Relaxed structures: Os(0001) on TaN-ended TaN(10−11) (tungsten carbide structure)

The metal film is strained to fit the substrate, and the learned potential PET-MAD placed it. DFT then relaxed the substrate's upper half and the film's two nearest planes, with the rest of the film rigid.

The substrate's slab alone (40 N and 40 Ta atoms), relaxed in r2SCAN+rVV10:
80
Lattice="5.0826 8.2117 0 -9.2614 2.7372 0 0 0 27.4816" pbc="T T F"
Ta -1.878 0.85 5.5
Ta -7.031 3.588 5.5
Ta -2.922 3.588 5.5
Ta 1.186 3.588 5.5
Ta -3.967 6.325 5.5
Ta 0.141 6.325 5.5
Ta -5.012 9.062 5.5
Ta -0.903 9.062 5.5
N -9.03 2.825 5.837
N -4.921 2.825 5.837
N -0.813 2.825 5.837
N -5.966 5.562 5.837
N -1.858 5.562 5.837
N 2.251 5.562 5.837
N -2.902 8.299 5.837
N 1.206 8.299 5.837
Ta -3.962 1.623 7.373
Ta 0.146 1.623 7.373
Ta -5.007 4.36 7.373
Ta -0.899 4.36 7.373
Ta -6.052 7.097 7.373
Ta -1.943 7.097 7.373
Ta 2.165 7.097 7.373
Ta -2.988 9.835 7.373
N -1.898 0.843 7.665
N -7.051 3.58 7.665
N -2.942 3.58 7.665
N 1.166 3.58 7.665
N -3.987 6.318 7.665
N 0.121 6.318 7.665
N -5.032 9.055 7.665
N -0.923 9.055 7.665
Ta -6.057 2.392 9.279
Ta -1.949 2.392 9.279
Ta -7.101 5.13 9.279
Ta -2.993 5.13 9.279
Ta 1.115 5.13 9.279
Ta -4.038 7.867 9.279
Ta 0.07 7.867 9.279
Ta 4.179 7.867 9.279
N -4.003 1.608 9.597
N 0.106 1.608 9.597
N -5.047 4.346 9.597
N -0.939 4.346 9.597
N -6.092 7.083 9.597
N -1.984 7.083 9.597
N 2.125 7.083 9.597
N -3.028 9.82 9.597
Ta -8.156 3.16 11.195
Ta -4.048 3.16 11.195
Ta 0.06 3.16 11.195
Ta -5.093 5.898 11.195
Ta -0.984 5.898 11.195
Ta 3.124 5.898 11.195
Ta -2.029 8.635 11.195
Ta 2.079 8.635 11.195
N -6.096 2.38 11.507
N -1.988 2.38 11.507
N -7.141 5.117 11.507
N -3.032 5.117 11.507
N 1.076 5.117 11.507
N -4.077 7.854 11.507
N 0.032 7.854 11.507
N 4.14 7.854 11.507
Ta -0.912 1.223 13.068
Ta -6.065 3.96 13.068
Ta -1.957 3.96 13.068
Ta 2.152 3.961 13.068
Ta -3.001 6.698 13.068
Ta 1.107 6.698 13.068
Ta -4.046 9.435 13.068
Ta 0.062 9.435 13.068
N -8.302 3.107 13.332
N -4.193 3.107 13.332
N -0.085 3.107 13.332
N -5.238 5.844 13.332
N -1.13 5.844 13.332
N 2.979 5.844 13.332
N -2.174 8.582 13.332
N 1.934 8.582 13.332

The strained film alone (56 Os atoms), relaxed in r2SCAN+rVV10:
56
Lattice="5.0826 8.2117 0 -9.2614 2.7372 0 0 0 27.4816" pbc="T T F"
Os -1.711 1.488 15.701
Os 1 2.074 15.701
Os -6.341 2.857 15.701
Os -3.631 3.443 15.701
Os -0.92 4.03 15.701
Os 1.791 4.616 15.701
Os -5.551 5.398 15.701
Os -2.84 5.985 15.701
Os -0.129 6.571 15.701
Os 2.581 7.158 15.701
Os -4.76 7.94 15.701
Os -2.049 8.527 15.701
Os 0.661 9.113 15.701
Os -3.969 10.482 15.701
Os -3.245 1.936 17.79
Os -0.535 2.523 17.79
Os -7.876 3.305 17.79
Os -5.165 3.892 17.79
Os -2.455 4.478 17.79
Os 0.256 5.065 17.79
Os 2.967 5.651 17.79
Os -7.085 5.847 17.79
Os -4.375 6.433 17.79
Os -1.664 7.02 17.79
Os 1.047 7.606 17.79
Os 3.757 8.193 17.79
Os -3.584 8.975 17.79
Os -0.873 9.562 17.79
Os -1.714 1.493 19.939
Os 0.997 2.08 19.939
Os -6.345 2.862 19.939
Os -3.634 3.448 19.939
Os -0.923 4.035 19.939
Os 1.787 4.622 19.939
Os -5.554 5.404 19.939
Os -2.844 5.99 19.939
Os -0.133 6.577 19.939
Os 2.578 7.163 19.939
Os -4.764 7.945 19.939
Os -2.053 8.532 19.939
Os 0.658 9.118 19.939
Os -3.973 10.487 19.939
Os -3.258 1.949 22.095
Os -0.547 2.536 22.095
Os -7.888 3.318 22.095
Os -5.178 3.905 22.095
Os -2.467 4.491 22.095
Os 0.244 5.078 22.095
Os 2.954 5.664 22.095
Os -7.098 5.86 22.095
Os -4.387 6.446 22.095
Os -1.676 7.033 22.095
Os 1.034 7.62 22.095
Os 3.745 8.206 22.095
Os -3.597 8.988 22.095
Os -0.886 9.575 22.095
